Relaxed point defects in ZnGeSe3 (P2221)

Each is one defect in a periodic cell, named by the atoms that it adds and removes. Nearby atoms may have rearranged, and its site needn't be the most stable one. Unless it was free, the lattice is the bulk crystal's, which may come from another functional.

As in place of one Se atom (AsGe16Se47Zn16, charge -1), relaxed in r2SCAN:
80
Lattice="0 0 11.5319 0 -11.3379 5.7659 15.504 0 0" pbc="T T T"
Ge 4.024 -0.011 0.016
Se 7.759 -1.431 1.437
Se 12.706 -1.441 1.387
Se 2.801 -1.445 1.488
Ge 9.006 -2.848 2.878
Zn 14.058 -2.849 2.882
Zn 1.352 -0.018 2.871
Ge 11.49 -0.006 2.862
Se 0.018 -7.147 4.33
Se 5.242 -7.09 4.312
Se 2.796 -4.247 4.265
Se 7.753 -4.249 4.329
Se 15.5 -1.472 4.329
Se 5.306 -1.369 4.313
Se 10.222 -1.401 4.314
Se 10.159 -7.019 4.353
Se 12.698 -4.266 4.375
Ge 4.009 -5.685 5.731
Zn 1.473 -8.521 5.765
Ge 6.558 -8.419 5.837
Zn 14.156 -5.681 5.761
Zn 1.449 -2.838 5.768
Ge 6.5 -2.83 5.76
Zn 14.141 -0.004 5.765
Se 5.297 -9.97 7.195
Se 10.207 -9.965 7.225
Se 0.001 -9.877 7.204
Se 12.695 -7.079 7.154
As 7.762 -6.916 7.194
Se 5.266 -4.282 7.183
Se 10.25 -4.271 7.221
Se 0.001 -4.209 7.206
Se 2.821 -1.415 7.241
Se 7.749 -1.417 7.208
Se 12.688 -1.412 7.17
Se 2.81 -7.083 7.256
Zn 14.035 -8.514 8.642
Ge 8.946 -8.411 8.576
Ge 9.008 -2.832 8.644
Zn 14.059 -2.838 8.644
Zn 1.359 -0.01 8.645
Zn 1.35 -5.681 8.651
Ge 11.503 -5.677 8.675
Se 2.797 -9.918 10.024
Se 2.812 -4.263 10.035
Se 7.844 -9.909 10.112
Se 12.689 -9.936 10.14
Se 10.262 -7.077 10.093
Se 15.49 -7.149 10.084
Se 5.34 -7.032 10.059
Se 7.757 -4.253 10.075
Se 12.714 -4.248 10.148
Se 0.003 -1.473 10.087
Se 5.285 -1.404 10.091
Se 10.203 -1.368 10.088
Ge 4.014 -11.326 11.512
Zn 1.438 -8.512 11.525
Ge 6.545 -8.515 11.493
Ge 4.019 -5.699 11.515
Zn 14.149 -5.684 11.537
Zn 1.446 -2.852 11.528
Ge 6.509 -2.848 11.529
Zn 14.149 -0.013 11.537
Se 5.299 -9.947 12.941
Se 12.703 -7.112 12.928
Se -0.001 -9.882 12.973
Se 10.21 -9.941 13.007
Se 2.807 -7.108 13.015
Se 7.753 -7.102 12.974
Se 5.299 -4.311 12.961
Se 10.213 -4.315 12.981
Se -0.001 -4.217 12.973
Ge 11.5 -11.322 14.43
Zn 14.069 -8.51 14.427
Zn 1.358 -5.681 14.408
Ge 11.494 -5.701 14.426
Ge 8.963 -8.514 14.456
Se 2.816 -9.946 15.804
Se 7.656 -9.915 15.824
Se 12.701 -9.911 15.926

As in place of one Se atom (AsGe16Se47Zn16, charge +1), relaxed in r2SCAN:
80
Lattice="0 0 11.5319 0 -11.3379 5.7659 15.504 0 0" pbc="T T T"
Se 12.665 -1.393 1.361
Se 2.833 -1.468 1.452
Se 7.751 -1.394 1.466
Zn 14.067 -2.806 2.841
Zn 1.379 -0.021 2.836
Ge 11.519 -5.627 2.891
Ge 9.028 -2.83 2.862
Se 2.811 -4.214 4.188
Se 0.053 -7.114 4.256
Se 7.728 -4.242 4.272
Se 10.252 -1.396 4.303
Se 15.5 -1.441 4.286
Se 5.31 -1.349 4.305
Se 5.291 -7.037 4.392
Se 10.238 -6.988 4.362
Se 12.724 -4.211 4.362
Zn 1.448 -8.509 5.719
Zn 14.169 -5.67 5.718
Ge 3.947 -5.618 5.717
Zn 1.422 -2.827 5.701
Ge 6.504 -2.829 5.726
Ge 3.992 -0.028 5.76
Zn 14.146 -0.011 5.761
Ge 6.39 -8.336 6.049
Se 12.727 -7.112 7.122
Se 12.647 -1.414 7.144
Se 0.032 -9.886 7.17
Se 2.787 -7.06 7.214
Se 10.103 -4.48 7.204
Se 5.218 -4.223 7.164
Se 15.494 -4.187 7.16
Se 7.766 -1.462 7.197
Se 2.788 -1.441 7.23
Se 5.216 -10.02 7.251
Se 10.144 -9.869 7.274
As 7.231 -6.871 8.013
Ge 11.501 -11.297 8.638
Zn 14.081 -8.534 8.612
Zn 1.299 -5.676 8.594
Ge 9.012 -2.892 8.615
Zn 14.042 -2.829 8.605
Zn 1.344 -0.002 8.618
Ge 11.528 -5.737 8.656
Ge 11.491 -0.01 8.686
Ge 8.984 -8.492 8.858
Se 5.445 -7.373 9.853
Se 2.827 -4.212 9.891
Se 2.81 -9.939 10.029
Se 12.714 -9.915 10.138
Se 15.494 -7.137 10.062
Se 12.693 -4.251 10.094
Se 15.498 -1.469 10.051
Se 10.2 -1.444 10.078
Se 5.341 -1.332 10.054
Se 10.354 -7.086 10.209
Se 7.786 -4.232 10.151
Se 7.962 -10.104 10.266
Ge 4.058 -5.599 11.332
Zn 1.426 -8.524 11.485
Zn 14.135 -5.675 11.502
Zn 1.456 -2.832 11.475
Ge 6.531 -2.762 11.51
Ge 3.994 -0.014 11.498
Zn 14.158 -0.006 11.519
Ge 6.661 -8.691 11.595
Se 2.924 -7.067 12.833
Se 5.345 -4.359 12.846
Se 12.696 -7.073 12.948
Se 0.006 -4.194 12.91
Se 5.262 -9.97 12.99
Se 15.498 -9.864 12.958
Se 7.74 -7.128 13.005
Se 10.211 -4.299 12.955
Se 10.147 -9.948 13.091
Zn 1.401 -5.66 14.303
Zn 14.064 -8.503 14.422
Ge 8.986 -8.471 14.546
Se 2.822 -9.922 15.769
Se 12.694 -9.92 15.92
Se 7.771 -9.721 16.172

As in place of one Se atom (AsGe16Se47Zn16, atomic moments summing to 0.5 μB), relaxed in r2SCAN:
80
Lattice="0 0 11.5319 0 -11.3379 5.7659 15.504 0 0" pbc="T T T"
Se 7.745 -1.421 1.443
Se 12.689 -1.435 1.379
Se 2.824 -1.427 1.489
Ge 11.509 -5.652 2.901
Ge 8.999 -2.836 2.877
Zn 14.068 -2.834 2.872
Zn 1.355 -0.011 2.868
Ge 11.513 -0.003 2.877
Se 2.794 -4.234 4.246
Se 0.008 -7.132 4.317
Se 5.249 -7.062 4.308
Se 10.221 -7.047 4.334
Se 7.738 -4.252 4.31
Se -0.001 -1.464 4.317
Se 5.294 -1.363 4.315
Se 10.209 -1.38 4.309
Se 12.705 -4.233 4.383
Ge 3.975 -5.666 5.727
Ge 6.491 -2.832 5.747
Ge 4.003 -11.329 5.761
Zn 1.446 -8.508 5.76
Ge 6.512 -8.431 5.805
Zn 14.152 -5.673 5.759
Zn 1.435 -2.833 5.755
Ge 3.996 -0.001 5.759
Zn 14.15 -0.015 5.77
Se 5.293 -9.958 7.188
Se 10.219 -9.953 7.228
Se 0.001 -9.88 7.197
Se 2.802 -7.081 7.246
Se 12.705 -7.092 7.156
Se 5.246 -4.272 7.173
Se 10.214 -4.335 7.221
Se 0.001 -4.207 7.2
Se 2.803 -1.424 7.248
Se 7.752 -1.444 7.2
Se 12.68 -1.435 7.152
As 7.669 -6.915 7.337
Zn 14.061 -8.515 8.643
Zn 1.348 -5.672 8.65
Ge 8.997 -2.858 8.64
Zn 14.068 -2.834 8.638
Zn 1.355 -0.005 8.648
Ge 11.494 -0.011 8.646
Ge 9.015 -8.465 8.658
Ge 11.526 -5.686 8.677
Se 2.798 -9.922 10.033
Se 2.818 -4.248 10.019
Se 7.795 -9.915 10.112
Se 12.707 -9.933 10.141
Se 5.293 -7.088 10.087
Se 10.299 -7.086 10.13
Se 15.498 -7.14 10.087
Se 7.757 -4.256 10.104
Se 12.709 -4.239 10.141
Se 0.005 -1.469 10.088
Se 5.306 -1.365 10.093
Se 10.198 -1.396 10.077
Zn 1.427 -8.521 11.527
Ge 6.521 -8.526 11.54
Ge 4.001 -5.676 11.504
Zn 14.158 -5.668 11.53
Zn 1.467 -2.831 11.526
Ge 6.502 -2.829 11.528
Zn 14.148 -0.014 11.534
Se 12.705 -7.076 12.948
Se 5.289 -4.304 12.947
Se 5.3 -9.98 12.971
Se 10.206 -9.96 12.986
Se 15.495 -9.883 12.977
Se 2.809 -7.097 12.997
Se 7.753 -7.1 12.985
Se 10.21 -4.297 12.982
Se 0.009 -4.198 12.959
Ge 9.005 -8.504 14.432
Zn 14.062 -8.51 14.43
Zn 1.356 -5.672 14.39
Se 2.809 -9.914 15.796
Se 7.76 -9.877 15.904
Se 12.691 -9.938 15.906
